Relaxed structures from a DFT study of the reaction AsH3(g) → AsH2* + H* (dissociative adsorption) at the two atoms of one dimer (bare Si and bare Si) on clean Si0.5Ge0.5(001)-2×1

They can include metastable forms and reference structures, such as a clean host or a free molecule. Learned potentials proposed many of the starting structures, and made any amorphous part.

A slab (Ge55H32Si57), relaxed in r2SCAN+rVV10 with the first 64 atoms held:
144
Lattice="15.6879 0 0 0 15.6879 0 0 0 22.5" pbc="T T F"
H 1.961 0.828 6.033
H 5.883 0.79 6
H 9.805 0.828 6.033
H 13.727 0.79 6
H 1.961 3.094 6.033
H 5.883 3.132 6
H 9.805 3.094 6.033
H 13.727 3.132 6
H 1.961 4.75 6.033
H 5.883 4.75 6.033
H 9.805 4.712 6
H 13.727 4.712 6
H 1.961 7.016 6.033
H 5.883 7.016 6.033
H 9.805 7.054 6
H 13.727 7.054 6
H 1.961 8.634 6
H 5.883 8.634 6
H 9.805 8.634 6
H 13.727 8.672 6.033
H 13.727 10.938 6.033
H 1.961 10.976 6
H 5.883 10.976 6
H 9.805 10.976 6
H 1.961 12.594 6.033
H 5.883 12.594 6.033
H 9.805 12.556 6
H 13.727 12.594 6.033
H 1.961 14.86 6.033
H 5.883 14.86 6.033
H 9.805 14.898 6
H 13.727 14.86 6.033
Si 1.961 1.961 7
Ge 5.883 1.961 7
Si 9.805 1.961 7
Ge 13.727 1.961 7
Si 1.961 5.883 7
Si 5.883 5.883 7
Ge 9.805 5.883 7
Ge 13.727 5.883 7
Ge 1.961 9.805 7
Ge 5.883 9.805 7
Ge 9.805 9.805 7
Si 13.727 9.805 7
Si 1.961 13.727 7
Si 5.883 13.727 7
Ge 9.805 13.727 7
Si 13.727 13.727 7
Si 0 1.961 8.387
Ge 3.922 1.961 8.387
Si 7.844 1.961 8.387
Ge 11.766 1.961 8.387
Ge 0 5.883 8.387
Si 3.922 5.883 8.387
Ge 7.844 5.883 8.387
Ge 11.766 5.883 8.387
Ge 0 9.805 8.387
Si 3.922 9.805 8.387
Si 7.844 9.805 8.387
Si 11.766 9.805 8.387
Ge 0 13.727 8.387
Ge 3.922 13.727 8.387
Si 7.844 13.727 8.387
Si 11.766 13.727 8.387
Si 7.821 0 9.729
Si 3.98 3.946 9.731
Si 7.858 11.763 9.715
Si 11.8 11.767 9.716
Ge 3.906 -0.001 9.816
Si 15.627 0.03 9.757
Ge 7.836 3.897 9.78
Si 11.85 3.922 9.767
Ge 15.649 3.891 9.788
Ge 3.902 7.846 9.763
Si 15.654 7.843 9.766
Ge 7.806 7.872 9.79
Ge 11.764 7.877 9.794
Ge 3.964 11.736 9.778
Si 15.686 11.767 9.762
Ge 11.782 15.656 9.806
Si 1.956 11.742 11.037
Si 9.828 11.773 10.992
Si 1.879 0.029 11.064
Ge 2.026 3.886 11.059
Ge 9.881 3.886 11.072
Si 1.899 7.877 11.058
Si 9.774 7.901 11.1
Si 9.748 15.666 11.066
Si 13.739 0.002 11.234
Si 13.722 3.897 11.239
Ge 13.744 7.865 11.25
Ge 5.96 11.753 11.231
Ge 13.745 11.777 11.203
Ge 5.902 15.68 11.241
Ge 5.871 3.925 11.253
Ge 5.843 7.857 11.277
Si 9.79 13.694 12.345
Si 1.963 1.932 12.423
Si 9.797 1.911 12.403
Ge 1.954 5.903 12.418
Ge 9.825 5.914 12.431
Si 1.947 9.823 12.37
Si 9.806 9.868 12.368
Ge 1.944 13.721 12.382
Si 13.715 1.955 12.607
Si 13.766 13.749 12.623
Ge 5.838 1.954 12.724
Ge 5.872 5.888 12.743
Ge 13.759 5.854 12.697
Si 13.762 9.828 12.656
Ge 5.909 13.711 12.72
Ge 5.883 9.816 12.752
Ge 0.052 1.9 13.934
Ge 11.686 2.085 13.937
Si 0.109 9.74 13.889
Si 8.009 9.747 13.95
Si 3.744 9.901 13.931
Ge 11.69 9.9 13.913
Ge 11.69 13.579 13.871
Si 0.058 13.825 13.95
Si 8.01 13.804 13.941
Ge 7.962 1.82 13.987
Si 3.76 2.034 13.969
Si 0.109 6.008 13.997
Si 3.811 13.57 13.958
Ge 3.811 5.768 14.094
Ge 11.708 5.763 14.076
Ge 7.955 6.044 14.06
Si 0.962 3.957 14.718
Si 10.781 7.85 14.698
Si 2.871 7.863 14.694
Si 0.95 11.792 14.651
Si 8.887 11.777 14.689
Ge 10.776 15.66 14.724
Ge 8.885 3.925 14.848
Ge 2.932 15.632 14.755
Si 0.633 7.907 15.344
Si 8.567 7.957 15.432
Si 8.485 15.609 15.441
Si 11.198 3.877 15.521
Ge 3.239 11.739 15.504
Ge 11.185 11.761 15.55
Ge 0.531 15.668 15.544
Ge 3.238 3.832 15.595

A slab (AsGe55H35Si57), relaxed in r2SCAN+rVV10 with the first 64 atoms held:
148
Lattice="15.6879 0 0 0 15.6879 0 0 0 25" pbc="T T F"
H 1.961 0.828 6.032
H 5.883 0.79 6
H 9.805 0.828 6.032
H 13.727 0.79 6
H 1.961 3.094 6.032
H 5.883 3.132 6
H 9.805 3.094 6.032
H 13.727 3.132 6
H 1.961 4.75 6.032
H 5.883 4.75 6.032
H 9.805 4.712 6
H 13.727 4.712 6
H 1.961 7.016 6.032
H 5.883 7.016 6.032
H 9.805 7.054 6
H 13.727 7.054 6
H 1.961 8.634 6
H 5.883 8.634 6
H 9.805 8.634 6
H 13.727 8.672 6.032
H 13.727 10.938 6.032
H 1.961 10.976 6
H 5.883 10.976 6
H 9.805 10.976 6
H 1.961 12.594 6.032
H 5.883 12.594 6.032
H 9.805 12.556 6
H 13.727 12.594 6.032
H 1.961 14.86 6.032
H 5.883 14.86 6.032
H 9.805 14.898 6
H 13.727 14.86 6.032
Si 1.961 1.961 7
Ge 5.883 1.961 7
Si 9.805 1.961 7
Ge 13.727 1.961 7
Si 1.961 5.883 7
Si 5.883 5.883 7
Ge 9.805 5.883 7
Ge 13.727 5.883 7
Ge 1.961 9.805 7
Ge 5.883 9.805 7
Ge 9.805 9.805 7
Si 13.727 9.805 7
Si 1.961 13.727 7
Si 5.883 13.727 7
Ge 9.805 13.727 7
Si 13.727 13.727 7
Si 0 1.961 8.387
Ge 3.922 1.961 8.387
Si 7.844 1.961 8.387
Ge 11.766 1.961 8.387
Ge 0 5.883 8.387
Si 3.922 5.883 8.387
Ge 7.844 5.883 8.387
Ge 11.766 5.883 8.387
Ge 0 9.805 8.387
Si 3.922 9.805 8.387
Si 7.844 9.805 8.387
Si 11.766 9.805 8.387
Ge 0 13.727 8.387
Ge 3.922 13.727 8.387
Si 7.844 13.727 8.387
Si 11.766 13.727 8.387
Si 7.827 0 9.73
Si 3.979 3.946 9.731
Si 7.858 11.763 9.713
Si 11.798 11.767 9.715
Ge 3.908 -0.001 9.816
Si 15.624 0.029 9.759
Ge 7.836 3.896 9.78
Si 11.846 3.921 9.768
Ge 15.645 3.891 9.789
Ge 3.904 7.846 9.764
Si 15.652 7.844 9.768
Ge 7.813 7.871 9.79
Ge 11.769 7.873 9.79
Ge 3.963 11.736 9.777
Si 15.68 11.767 9.763
Ge 11.786 15.66 9.802
Si 1.953 11.742 11.034
Si 9.827 11.773 10.988
Si 1.878 0.03 11.064
Ge 2.024 3.886 11.058
Ge 9.877 3.885 11.08
Si 1.899 7.878 11.058
Si 9.786 7.895 11.098
Si 9.759 15.669 11.066
Si 13.736 0 11.238
Si 13.717 3.898 11.241
Ge 5.958 11.753 11.227
Ge 13.74 11.778 11.206
Ge 5.905 15.681 11.239
Ge 5.872 3.925 11.252
Ge 5.847 7.856 11.273
Ge 13.741 7.869 11.254
Si 9.786 13.7 12.33
Si 1.96 1.932 12.423
Si 9.796 1.909 12.409
Ge 1.95 5.904 12.417
Ge 9.821 5.912 12.435
Si 1.942 9.826 12.368
Si 9.799 9.86 12.351
Ge 1.939 13.719 12.381
Si 13.707 1.955 12.61
Si 13.746 13.747 12.631
Ge 5.839 1.954 12.723
Ge 5.874 5.889 12.74
Ge 13.749 5.855 12.7
Ge 5.89 9.814 12.746
Si 13.743 9.832 12.664
Ge 5.916 13.712 12.715
Ge 0.047 1.899 13.933
Ge 11.681 2.085 13.949
Si 0.101 9.744 13.888
Si 8.035 9.756 13.906
Si 3.749 9.895 13.92
Ge 11.662 9.918 13.918
Si 3.815 13.575 13.947
Ge 11.665 13.565 13.878
Si 0.05 13.824 13.949
Si 8.036 13.793 13.897
Ge 7.957 1.82 13.994
Si 3.76 2.034 13.966
Si 0.103 6.002 13.995
Ge 3.813 5.767 14.09
Ge 11.698 5.768 14.084
Ge 7.951 6.044 14.067
Si 0.96 3.954 14.72
Si 2.872 7.86 14.689
Si 10.767 7.859 14.691
Si 0.942 11.793 14.659
Ge 10.768 15.656 14.719
Ge 2.929 15.633 14.752
Ge 8.882 3.924 14.856
Si 8.742 11.778 14.905
Si 0.634 7.906 15.331
Si 8.554 7.974 15.414
Si 8.476 15.59 15.415
Si 11.194 3.881 15.527
Ge 3.241 11.739 15.483
Ge 0.53 15.667 15.54
Ge 3.237 3.832 15.591
Ge 11.164 11.762 15.588
H 5.951 11.803 16.753
As 7.448 11.77 16.943
H 7.599 10.578 17.839
H 7.644 12.895 17.912

A slab (AsGe55H35Si57), relaxed in r2SCAN+rVV10 with the first 64 atoms held:
148
Lattice="15.6879 0 0 0 15.6879 0 0 0 25" pbc="T T F"
H 1.961 0.828 6.032
H 5.883 0.79 6
H 9.805 0.828 6.032
H 13.727 0.79 6
H 1.961 3.094 6.032
H 5.883 3.132 6
H 9.805 3.094 6.032
H 13.727 3.132 6
H 1.961 4.75 6.032
H 5.883 4.75 6.032
H 9.805 4.712 6
H 13.727 4.712 6
H 1.961 7.016 6.032
H 5.883 7.016 6.032
H 9.805 7.054 6
H 13.727 7.054 6
H 1.961 8.634 6
H 5.883 8.634 6
H 9.805 8.634 6
H 13.727 8.672 6.032
H 13.727 10.938 6.032
H 1.961 10.976 6
H 5.883 10.976 6
H 9.805 10.976 6
H 1.961 12.594 6.032
H 5.883 12.594 6.032
H 9.805 12.556 6
H 13.727 12.594 6.032
H 1.961 14.86 6.032
H 5.883 14.86 6.032
H 9.805 14.898 6
H 13.727 14.86 6.032
Si 1.961 1.961 7
Ge 5.883 1.961 7
Si 9.805 1.961 7
Ge 13.727 1.961 7
Si 1.961 5.883 7
Si 5.883 5.883 7
Ge 9.805 5.883 7
Ge 13.727 5.883 7
Ge 1.961 9.805 7
Ge 5.883 9.805 7
Ge 9.805 9.805 7
Si 13.727 9.805 7
Si 1.961 13.727 7
Si 5.883 13.727 7
Ge 9.805 13.727 7
Si 13.727 13.727 7
Si 0 1.961 8.387
Ge 3.922 1.961 8.387
Si 7.844 1.961 8.387
Ge 11.766 1.961 8.387
Ge 0 5.883 8.387
Si 3.922 5.883 8.387
Ge 7.844 5.883 8.387
Ge 11.766 5.883 8.387
Ge 0 9.805 8.387
Si 3.922 9.805 8.387
Si 7.844 9.805 8.387
Si 11.766 9.805 8.387
Ge 0 13.727 8.387
Ge 3.922 13.727 8.387
Si 7.844 13.727 8.387
Si 11.766 13.727 8.387
Si 7.826 0 9.731
Si 3.976 3.946 9.728
Si 7.859 11.763 9.716
Si 11.797 11.767 9.718
Si 15.625 0.03 9.758
Ge 7.835 3.896 9.779
Si 11.848 3.922 9.765
Ge 15.644 3.891 9.788
Ge 3.902 7.846 9.763
Si 15.653 7.843 9.767
Ge 7.813 7.872 9.792
Ge 11.769 7.879 9.791
Ge 3.964 11.736 9.778
Si 15.684 11.767 9.762
Ge 3.906 15.686 9.816
Ge 11.784 15.654 9.805
Si 1.955 11.741 11.036
Si 9.826 11.773 10.998
Si 1.878 0.029 11.065
Ge 2.022 3.886 11.055
Ge 9.879 3.889 11.07
Si 1.899 7.876 11.059
Si 9.786 7.902 11.102
Si 9.756 15.666 11.07
Si 13.737 0.005 11.238
Ge 5.866 3.923 11.245
Si 13.718 3.898 11.239
Ge 5.96 11.751 11.231
Ge 13.743 11.778 11.205
Ge 5.903 15.677 11.238
Ge 5.844 7.858 11.274
Ge 13.742 7.864 11.253
Si 1.958 1.934 12.42
Si 9.798 1.911 12.395
Ge 1.946 5.9 12.418
Ge 9.819 5.92 12.419
Si 1.944 9.822 12.369
Si 9.807 9.868 12.374
Ge 1.942 13.72 12.383
Si 9.789 13.695 12.351
Si 13.698 1.959 12.611
Si 13.761 13.751 12.625
Ge 5.834 1.953 12.714
Ge 5.867 5.885 12.732
Ge 13.739 5.852 12.701
Si 13.757 9.829 12.657
Ge 5.91 13.709 12.72
Ge 5.882 9.815 12.752
Ge 7.973 1.821 13.941
Ge 0.045 1.904 13.931
Ge 11.671 2.111 13.947
Si 0.106 9.744 13.888
Si 3.743 9.901 13.929
Ge 11.688 9.904 13.923
Ge 11.686 13.585 13.879
Si 8.007 13.8 13.946
Si 3.758 2.029 13.963
Si 0.098 6.011 13.997
Ge 7.971 6.025 14.004
Si 8.005 9.741 13.955
Si 3.811 13.567 13.957
Si 0.054 13.826 13.951
Ge 11.683 5.743 14.078
Ge 3.81 5.769 14.087
Si 0.946 3.96 14.727
Si 10.779 7.844 14.685
Si 2.866 7.863 14.687
Si 0.947 11.795 14.653
Si 8.885 11.772 14.695
Ge 10.775 15.674 14.712
Ge 2.928 15.627 14.752
Ge 8.788 3.91 14.994
Si 0.631 7.91 15.342
Si 8.563 7.928 15.404
Si 8.484 15.624 15.417
Ge 3.238 11.737 15.504
Ge 0.53 15.671 15.539
Ge 3.232 3.831 15.582
Si 11.203 3.879 15.584
Ge 11.181 11.765 15.552
H 6.043 3.828 17.054
As 7.542 3.84 17.19
H 7.736 2.669 18.107
H 7.71 4.97 18.163

A slab (AsGe55H35Si57), relaxed in r2SCAN+rVV10 with the first 64 atoms held:
148
Lattice="15.6879 0 0 0 15.6879 0 0 0 25" pbc="T T F"
H 1.961 0.828 6.032
H 5.883 0.79 6
H 9.805 0.828 6.032
H 13.727 0.79 6
H 1.961 3.094 6.032
H 5.883 3.132 6
H 9.805 3.094 6.032
H 13.727 3.132 6
H 1.961 4.75 6.032
H 5.883 4.75 6.032
H 9.805 4.712 6
H 13.727 4.712 6
H 1.961 7.016 6.032
H 5.883 7.016 6.032
H 9.805 7.054 6
H 13.727 7.054 6
H 1.961 8.634 6
H 5.883 8.634 6
H 9.805 8.634 6
H 13.727 8.672 6.032
H 13.727 10.938 6.032
H 1.961 10.976 6
H 5.883 10.976 6
H 9.805 10.976 6
H 1.961 12.594 6.032
H 5.883 12.594 6.032
H 9.805 12.556 6
H 13.727 12.594 6.032
H 1.961 14.86 6.032
H 5.883 14.86 6.032
H 9.805 14.898 6
H 13.727 14.86 6.032
Si 1.961 1.961 7
Ge 5.883 1.961 7
Si 9.805 1.961 7
Ge 13.727 1.961 7
Si 1.961 5.883 7
Si 5.883 5.883 7
Ge 9.805 5.883 7
Ge 13.727 5.883 7
Ge 1.961 9.805 7
Ge 5.883 9.805 7
Ge 9.805 9.805 7
Si 13.727 9.805 7
Si 1.961 13.727 7
Si 5.883 13.727 7
Ge 9.805 13.727 7
Si 13.727 13.727 7
Si 0 1.961 8.387
Ge 3.922 1.961 8.387
Si 7.844 1.961 8.387
Ge 11.766 1.961 8.387
Ge 0 5.883 8.387
Si 3.922 5.883 8.387
Ge 7.844 5.883 8.387
Ge 11.766 5.883 8.387
Ge 0 9.805 8.387
Si 3.922 9.805 8.387
Si 7.844 9.805 8.387
Si 11.766 9.805 8.387
Ge 0 13.727 8.387
Ge 3.922 13.727 8.387
Si 7.844 13.727 8.387
Si 11.766 13.727 8.387
Si 7.826 0 9.731
Si 3.977 3.946 9.729
Si 7.859 11.763 9.717
Si 11.796 11.767 9.718
Si 15.625 0.03 9.758
Ge 7.836 3.896 9.778
Si 11.848 3.921 9.764
Ge 15.644 3.891 9.788
Ge 3.903 7.846 9.763
Si 15.652 7.843 9.767
Ge 7.813 7.872 9.792
Ge 11.769 7.879 9.791
Ge 3.964 11.736 9.779
Si 15.683 11.767 9.762
Ge 3.906 15.686 9.816
Ge 11.784 15.654 9.805
Si 1.955 11.743 11.036
Si 9.826 11.773 11
Si 1.878 0.029 11.063
Ge 2.023 3.886 11.056
Ge 9.879 3.89 11.069
Si 1.899 7.878 11.058
Si 9.786 7.902 11.102
Si 9.756 15.666 11.069
Si 13.737 0.005 11.237
Ge 5.867 3.924 11.245
Si 13.717 3.897 11.239
Ge 5.961 11.752 11.232
Ge 13.742 11.777 11.205
Ge 5.903 15.677 11.238
Ge 5.845 7.858 11.273
Ge 13.742 7.863 11.254
Si 1.959 1.933 12.42
Si 9.799 1.912 12.393
Ge 1.946 5.903 12.416
Ge 9.818 5.919 12.419
Si 1.945 9.824 12.368
Si 9.806 9.867 12.376
Ge 1.942 13.721 12.383
Si 9.788 13.696 12.352
Si 13.699 1.958 12.611
Si 13.76 13.75 12.625
Ge 5.837 1.953 12.714
Ge 5.871 5.887 12.731
Ge 13.738 5.85 12.702
Si 13.755 9.828 12.658
Ge 5.911 13.71 12.721
Ge 5.886 9.814 12.752
Ge 7.975 1.822 13.942
Ge 0.046 1.898 13.93
Ge 11.671 2.111 13.946
Si 0.105 9.744 13.887
Si 3.745 9.9 13.927
Ge 11.687 9.902 13.924
Ge 11.686 13.585 13.88
Si 8.007 13.801 13.949
Si 3.76 2.028 13.961
Si 0.099 6.001 13.993
Ge 7.972 6.029 14.007
Si 8.007 9.738 13.959
Si 3.812 13.567 13.956
Si 0.054 13.824 13.95
Ge 11.68 5.743 14.078
Ge 3.812 5.77 14.084
Si 0.956 3.953 14.722
Si 10.775 7.842 14.686
Si 2.871 7.862 14.689
Si 0.949 11.793 14.651
Si 8.886 11.772 14.697
Ge 10.776 15.675 14.714
Ge 2.929 15.628 14.753
Ge 8.782 3.912 14.999
Si 0.633 7.904 15.33
Si 8.561 7.928 15.418
Si 8.484 15.628 15.419
Ge 3.239 11.736 15.501
Ge 0.53 15.668 15.54
Ge 3.238 3.831 15.58
Si 11.199 3.879 15.582
Ge 11.183 11.764 15.553
As 7.571 3.836 17.241
H 6.64 2.681 17.463
H 6.633 4.97 17.535
H 8.332 3.799 18.536
